Relaxed surfaces of La3As7Li12 (P1)

Miller indices refer to the conventional cell with roughly a = 11.5 Å, b = 11.5 Å, c = 8.4 Å, alpha = 60.8°, beta = 95.6°, gamma = 120.0°. A slab's termination, or an adsorbate's site, needn't be the most stable one. Unless it was free, the lattice is the bulk crystal's, which may come from another functional.

A (001) slab (28 As, 12 La and 48 Li atoms), relaxed in r2SCAN with the first 37 atoms held:
88
Lattice="11.4479 0 0 5.6565 9.9955 0 0 0 29.974" pbc="T T F"
Li 4.024 1.373 12.79
As 10.566 2.421 13.249
As 7.297 5.238 13.18
As 15.467 8.116 13.246
As 6.525 0.964 13.284
As 3.182 3.872 13.299
As 11.354 6.713 13.285
As 8.065 9.493 13.386
Li 8.979 0.478 13.946
Li 1.598 1.928 14.04
Li 5.626 3.335 13.96
Li 9.73 4.815 13.981
Li 13.816 6.241 13.966
Li 6.454 7.598 14.018
Li 10.561 9.089 14.044
Li 8.107 2.887 14.666
Li 12.221 4.343 14.939
Li 4.778 5.66 14.979
Li 8.92 7.23 14.981
Li 13.057 8.612 14.997
Li 17.052 9.965 14.993
Li 4.059 1.419 15.396
Li 7.283 5.262 15.709
Li 6.572 0.961 15.936
Li 10.606 2.369 15.893
Li 3.197 3.829 16.01
Li 11.344 6.699 15.99
Li 15.484 8.017 15.956
Li 8.048 9.511 16.039
As 9.042 0.326 16.572
As 1.605 1.91 16.737
As 5.727 3.365 16.697
As 9.668 4.76 16.66
As 13.783 6.194 16.69
As 6.476 7.536 16.743
As 10.549 9.113 16.736
Li 8.349 2.516 17.319
Li 8.861 7.454 8.287
Li 13.044 8.597 8.294
Li 0.234 0.071 8.356
Li 4.033 1.476 8.548
Li 3.107 4.169 8.608
Li 10.487 2.601 8.827
Li 6.594 1.125 8.921
Li 7.148 5.242 8.868
Li 11.392 6.545 8.925
Li 15.58 8.031 9.055
As 10.661 9.018 9.205
As 1.557 2.019 9.444
As 9.041 0.438 9.486
As 5.536 3.397 9.517
As 9.634 4.888 9.635
As 6.591 7.796 9.58
As 13.801 6.333 9.665
Li 8.31 9.758 9.748
Li 3.507 2.802 10.844
La 8.014 2.889 11.268
La 12.124 4.347 11.341
La 4.828 5.759 11.353
La 12.944 8.66 11.442
La 11.425 0.091 11.514
La 8.938 7.166 11.491
Li 7.514 4.531 18.241
La 12.093 4.24 18.461
La 4.716 5.744 18.483
La 8.943 7.269 18.483
La 13.028 8.713 18.477
La 11.387 0.085 18.576
La 4.152 1.498 18.694
As 8.093 9.473 20.312
As 6.576 0.852 20.549
As 10.682 2.447 20.481
As 3.152 3.883 20.5
As 15.339 8.05 20.457
Li 8.122 2.793 20.554
As 7.172 5.344 20.623
As 11.287 6.7 20.61
Li 13.715 6.198 20.71
Li 9.658 4.749 20.805
Li 6.34 7.807 20.923
Li 10.457 9.214 21.044
Li 1.656 1.748 21.123
Li 9.197 0.488 21.161
Li 5.577 3.161 21.209
Li 4.744 5.75 21.645
Li 12.163 4.28 21.67
Li 8.843 7.133 21.653
Li 12.963 8.557 21.664

A (001) slab (28 As, 12 La and 48 Li atoms), relaxed in r2SCAN with the first 37 atoms held:
88
Lattice="11.4479 0 0 5.6565 9.9955 0 0 0 29.5866" pbc="T T F"
Li 4.024 1.373 12.386
As 10.566 2.421 12.846
As 7.297 5.238 12.776
As 15.467 8.116 12.843
As 6.525 0.964 12.881
As 3.182 3.872 12.895
As 11.354 6.713 12.881
As 8.065 9.493 12.982
Li 8.979 0.478 13.542
Li 1.598 1.928 13.637
Li 5.626 3.335 13.556
Li 9.73 4.815 13.578
Li 13.816 6.241 13.563
Li 6.454 7.598 13.615
Li 10.561 9.089 13.641
Li 8.107 2.887 14.263
Li 12.221 4.343 14.536
Li 4.778 5.66 14.576
Li 8.92 7.23 14.578
Li 13.057 8.612 14.594
Li 17.052 9.965 14.589
Li 4.059 1.419 14.993
Li 7.283 5.262 15.306
Li 6.572 0.961 15.533
Li 10.606 2.369 15.49
Li 3.197 3.829 15.606
Li 11.344 6.699 15.586
Li 15.484 8.017 15.553
Li 8.048 9.511 15.636
As 9.042 0.326 16.168
As 1.605 1.91 16.334
As 5.727 3.365 16.294
As 9.668 4.76 16.256
As 13.783 6.194 16.287
As 6.476 7.536 16.339
As 10.549 9.113 16.333
Li 8.349 2.516 16.916
Li 11.424 0.108 7.952
Li 3.087 4.104 8.156
Li 6.692 0.936 8.352
Li 7.232 5.356 8.364
Li 11.345 6.716 8.413
Li 4.092 1.446 8.475
Li 10.51 2.638 8.452
Li 15.326 8.049 8.522
Li 8.173 9.452 8.569
As 1.564 1.958 9.015
As 5.566 3.412 9.092
As 9.087 0.526 9.191
As 6.401 7.777 9.188
As 10.586 9.127 9.16
As 9.661 4.871 9.299
As 13.767 6.227 9.344
Li 3.473 2.905 10.454
La 8.003 2.895 10.819
La 12.098 4.356 10.917
La 4.849 5.799 10.885
La 8.93 7.261 10.905
La 12.955 8.66 10.912
La 11.49 0.096 11.044
Li 7.533 4.48 17.886
La 11.419 0.014 18.017
La 12.121 4.271 18.019
La 4.715 5.767 18.039
La 12.994 8.605 18.023
La 4.11 1.475 18.131
La 8.948 7.265 18.053
Li 8.893 0.676 19.942
Li 5.765 3.354 20.147
Li 9.654 4.705 20.074
As 11.334 6.659 20.145
As 15.401 8.165 20.139
As 10.658 2.404 20.236
As 3.227 3.859 20.181
As 7.238 5.363 20.248
As 8.079 9.554 20.19
As 6.436 0.927 20.304
Li 1.62 1.932 20.401
Li 13.783 6.23 20.387
Li 6.414 7.701 20.368
Li 10.528 9.034 20.463
Li 8.138 2.855 21.061
Li 11.269 0.099 21.304
Li 12.099 4.305 21.303
Li 4.845 5.683 21.305
Li 8.904 7.073 21.311
Li 13.082 8.739 21.324
Li 4.111 1.495 21.376

A (110) slab (28 As, 12 La and 48 Li atoms), relaxed in r2SCAN with the first 37 atoms held:
88
Lattice="8.3656 0 0 -1.7118 18.7838 0 0 0 27.4696" pbc="T T F"
Li 0.318 1.361 11.536
Li 2.216 3.233 11.777
Li 3.903 14.145 11.893
Li 6.173 15.87 12.052
As 3.992 5.099 12.186
As 0.942 8.156 12.232
La 6.729 6.53 12.333
Li -0.589 17.852 12.614
Li 2.738 9.978 12.676
As 2.757 1.094 12.977
La 5.559 2.382 13.002
As -0.099 3.985 12.973
Li 4.687 11.825 13.043
Li 3.913 16.663 13.082
Li 6.693 13.612 13.3
Li 1.656 5.873 13.356
As 5.48 18.621 13.696
Li 3.615 7.639 13.791
As 0.065 15.566 13.803
Li 5.565 9.454 14.061
Li 1.726 17.836 14.074
Li 0.501 1.755 14.158
Li 2.485 3.541 14.426
La 1.61 12.786 14.447
As 7.263 11.361 14.485
As 4.368 14.399 14.453
Li 4.49 5.315 14.748
Li 6.029 16.34 14.871
Li 2.283 15.674 15.084
As 3.253 10.276 15.2
As 6.234 7.204 15.288
La 0.557 8.737 15.3
Li -0.604 18.241 15.357
Li 3.285 1.256 15.58
Li 4.951 12.185 15.668
As 2.22 6.144 15.845
Li 6.89 14.019 15.89
Li 1.157 5.278 8.07
Li 7.561 3.328 8.268
Li 3.963 9.196 8.428
As 2.902 7.027 8.642
Li 0.123 0.897 9
Li 4.693 17.947 8.982
As 1.703 2.86 9.237
La 4.357 4.401 9.32
As 7.18 5.706 9.286
Li 5.435 7.446 9.429
Li 0.527 7.58 9.559
Li 5.478 15.388 9.642
As 6.047 1.709 9.811
As -1.075 17.421 10.031
La 3.284 0.246 10.185
Li 2.368 9.542 10.441
Li 4.424 11.745 10.425
Li 7.727 3.608 10.582
As 3.258 16.468 10.567
Li 1.318 5.396 10.678
As 6.322 13.357 10.846
La 0.627 14.925 10.897
Li 3.285 7.286 11.126
As 5.015 9.277 11.276
Li 5.009 18.321 11.27
As 2.072 12.163 11.427
La -0.682 10.811 11.597
As 5.141 3.137 15.92
La 7.872 4.52 15.888
Li 3.931 8.142 16.278
La 6.601 0.427 16.587
As 0.931 2.022 16.633
As 2.303 17.667 16.604
Li 0.427 15.95 16.702
Li 5.888 9.917 16.778
Li -0.514 11.698 16.869
Li 2.812 3.7 17.028
Li 4.528 6.054 17.343
As 1.249 13.544 17.438
As 6.471 16.749 17.396
La 3.987 15.088 17.486
Li 0.085 18.598 17.825
Li 6.716 7.766 17.94
La 2.93 10.892 18.141
As 0.149 9.575 18.201
As 5.607 12.541 18.214
Li 1.998 7.608 18.286
Li -1.073 14.569 18.481
As 4.402 8.392 18.712
Li -0.249 12.023 19.152
Li 6.134 10.089 19.366

A (-111) slab (28 As, 12 La and 48 Li atoms), relaxed in r2SCAN with the first 32 atoms held:
88
Lattice="10.3967 0 0 2.6423 11.1769 0 0 0 29.6677" pbc="T T F"
Li 8.555 7.12 12.068
Li 6.853 5.023 12.69
As 11.344 7.288 12.749
As 5.362 2.878 12.861
La 3.165 5.146 12.907
Li 10.004 5.064 12.939
Li 8.413 2.977 13.357
Li 5.529 9.123 13.42
Li 6.774 0.787 13.668
La 3.19 0.93 13.82
As 1.006 3.047 13.783
As 8.031 9.709 13.783
Li 9.99 0.867 13.926
Li 6.948 7.291 14.219
Li 11.09 9.905 14.291
Li 9.556 7.685 14.657
As 3.602 10.015 14.784
As 8.258 5.374 14.883
Li 2.233 7.799 15.009
Li 11.069 5.581 15.347
Li 9.558 3.403 15.738
As 8.094 1.258 15.843
La 5.9 3.6 15.823
Li 4.896 7.901 15.818
As 3.595 5.714 15.896
Li 2.275 3.516 16.01
Li 0.688 1.31 16.33
La 8.54 10.389 16.75
Li 12.144 10.423 16.721
As 3.777 1.477 16.762
As 10.776 8.225 16.922
Li 4.957 10.452 16.946
Li 1.274 3.488 7.784
As 10.107 1.672 7.969
Li 4.235 3.306 8.133
Li 8.162 3.2 8.526
Li 3.765 10.92 8.626
La 10.757 10.907 8.797
As 5.98 1.871 8.95
As 2.555 8.639 8.934
Li 7.236 10.95 9.011
As 8.628 8.769 9.623
Li 3.785 6.579 9.725
Li 5.304 8.808 9.651
As 2.615 4.389 9.784
La 10.836 6.698 9.796
Li 7.29 6.637 9.949
Li 5.615 4.225 10.462
Li 3.933 2.237 10.596
La 10.827 2.397 10.748
As 8.663 4.645 10.76
As 2.676 0.006 10.909
Li 7.326 2.421 11.02
Li 5.713 0.422 11.282
Li 6.988 9.242 11.47
As 8.617 0.368 11.813
As 5.403 7.069 11.791
La 2.978 9.37 11.766
Li 9.877 9.371 11.888
Li 3.108 8.385 17.573
Li 1.792 6.148 17.725
La 8.579 6.2 17.787
As 10.825 3.952 17.867
As 6.372 8.505 18.033
Li 4.924 6.295 18.052
Li 3.458 4.125 18.27
Li 1.874 1.949 18.62
As 3.067 10.849 18.819
La 8.629 1.947 18.857
As 6.411 4.271 18.879
Li 5.103 2.077 19.092
Li 6.124 11.129 19.169
Li 4.422 8.852 19.7
La 11.27 8.816 19.822
As 9.153 11.127 19.925
As 3.122 6.698 19.958
Li 7.955 8.931 20.028
Li 6.402 6.687 20.089
Li 4.468 4.509 20.692
La 11.328 4.715 20.688
As 9.173 6.832 20.704
Li 0.841 0.987 20.846
As 3.045 2.391 20.932
Li 7.998 4.53 21.089
Li 4.884 0.955 21.553
As 9.526 2.594 21.811
Li 7.901 0.815 21.891
Li 1.403 2.372 22.902
